Relaxed crystal structures

CuF2 (Pna21), relaxed in r2SCAN:
{"group": "Pna2_1", "cell": {"a": 9.279, "b": 3.313, "c": 4.415}, "sites": [["Cu", "4a", 0.8737, 0.8063, 0], ["F", "4a", 0.0176, 0.7721, 0.3039], ["F", "4a", 0.7294, 0.8681, 0.6963]]}

CuPd2F6 (P21/c), relaxed in r2SCAN:
{"group": "P2_1/n", "cell": {"a": 4.865, "b": 4.869, "c": 9.927, "beta": 91.81}, "sites": [["Cu", "2a", 0, 0, 0], ["Pd", "4e", 0.0044, 0.0164, 0.3357], ["F", "4e", 0.2911, 0.275, 0.0005], ["F", "4e", 0.3232, 0.3238, 0.3442], ["F", "4e", 0.3144, 0.2746, 0.6695]]}

Cu2PdF6 (P21/c), relaxed in r2SCAN:
{"group": "P2_1/n", "cell": {"a": 4.735, "b": 4.706, "c": 9.89, "beta": 94.14}, "sites": [["Pd", "2a", 0, 0, 0], ["Cu", "4e", -0.0077, -0.0111, 0.3307], ["F", "4e", 0.3279, 0.3004, 0.0168], ["F", "4e", 0.2901, 0.2614, 0.3366], ["F", "4e", 0.301, 0.3076, 0.6786]]}

Cu2NiF6 (P21/c), relaxed in r2SCANh:
{"group": "P2_1/n", "cell": {"a": 4.584, "b": 4.587, "c": 9.572, "beta": 94.13}, "sites": [["Ni", "2a", 0, 0, 0], ["Cu", "4e", -0.0024, -0.0141, 0.3326], ["F", "4e", 0.3035, 0.2955, 0.0121], ["F", "4e", 0.2911, 0.2803, 0.3447], ["F", "4e", 0.3037, 0.317, 0.6703]]}

CuPdF4 (P21), relaxed in r2SCANh:
{"group": "P2_1", "cell": {"a": 4.78, "b": 4.765, "c": 6.593, "beta": 92.15}, "sites": [["Pd", "2a", 0.7422, 0.984, 0.8684], ["Cu", "2a", 0.7591, -0.0139, 0.381], ["F", "2a", 0.0533, 0.2914, 0.8745], ["F", "2a", 0.429, 0.6687, 0.8586], ["F", "2a", 0.0403, 0.2803, 0.3901], ["F", "2a", 0.4747, 0.7086, 0.381]]}

CuPdF4 (Cc), relaxed in r2SCANh:
{"group": "Cc", "cell": {"a": 6.616, "b": 9.675, "c": 5.642, "beta": 123.27}, "sites": [["Pd", "4a", 0.9975, 0.8679, 0.995], ["Cu", "4a", 0.4972, 0.884, -0.0103], ["F", "4a", 0.1406, 0.0262, 0.293], ["F", "4a", 0.8674, 0.7062, 0.6895], ["F", "4a", 0.6327, 0.0269, 0.2847], ["F", "4a", 0.3631, 0.7407, 0.7172]]}

Cu2Pd3F10 (P21/c), relaxed in r2SCANh:
{"group": "P2_1/n", "cell": {"a": 4.845, "b": 4.809, "c": 16.548, "beta": 92.48}, "sites": [["Pd", "2a", 0, 0, 0], ["Pd", "4e", -0.0059, -0.0397, 0.1987], ["Cu", "4e", 0.0064, -0.0234, 0.4011], ["F", "4e", 0.3246, 0.2988, 0.008], ["F", "4e", 0.3239, 0.2434, 0.2005], ["F", "4e", 0.305, 0.2515, 0.4019], ["F", "4e", 0.2944, 0.2958, 0.5993], ["F", "4e", 0.3343, 0.3435, 0.8084]]}

AgCuF4 (P21/c), relaxed in r2SCANh:
{"group": "P2_1/c", "cell": {"a": 5.82, "b": 4.825, "c": 5.318, "beta": 81.21}, "sites": [["Cu", "2a", 0, 0, 0], ["Ag", "2d", 0.5, 0, 0.5], ["F", "4e", 0.3532, 0.3478, 0.3579], ["F", "4e", 0.8901, 0.2014, 0.7329]]}

Cu2PdF6 (P21), relaxed in r2SCAN:
{"group": "P2_1", "cell": {"a": 4.782, "b": 4.665, "c": 9.886, "beta": 94.43}, "sites": [["Pd", "2a", 0.73, 0.984, 0.911], ["Cu", "2a", 0.7864, 0.9888, 0.2577], ["Cu", "2a", 0.7349, 1.0028, 0.5799], ["F", "2a", 0.061, 0.2724, 0.9201], ["F", "2a", 0.3976, 0.6799, 0.8979], ["F", "2a", 0.0771, 0.2876, 0.2697], ["F", "2a", 0.4858, 0.719, 0.2541], ["F", "2a", 0.0256, 0.2889, 0.5925], ["F", "2a", 0.4491, 0.7135, 0.568]]}

Cu2Pd3F10 (P21/c), relaxed in r2SCAN:
{"group": "P2_1/n", "cell": {"a": 4.853, "b": 4.839, "c": 16.515, "beta": 92.33}, "sites": [["Pd", "2a", 0, 0, 0], ["Pd", "4e", -0.0075, -0.0386, 0.1982], ["Cu", "4e", 0.0078, -0.0235, 0.4008], ["F", "4e", 0.319, 0.3017, 0.0082], ["F", "4e", 0.3156, 0.2488, 0.2023], ["F", "4e", 0.3007, 0.2545, 0.4018], ["F", "4e", 0.2875, 0.2988, 0.5991], ["F", "4e", 0.3292, 0.3456, 0.8083]]}
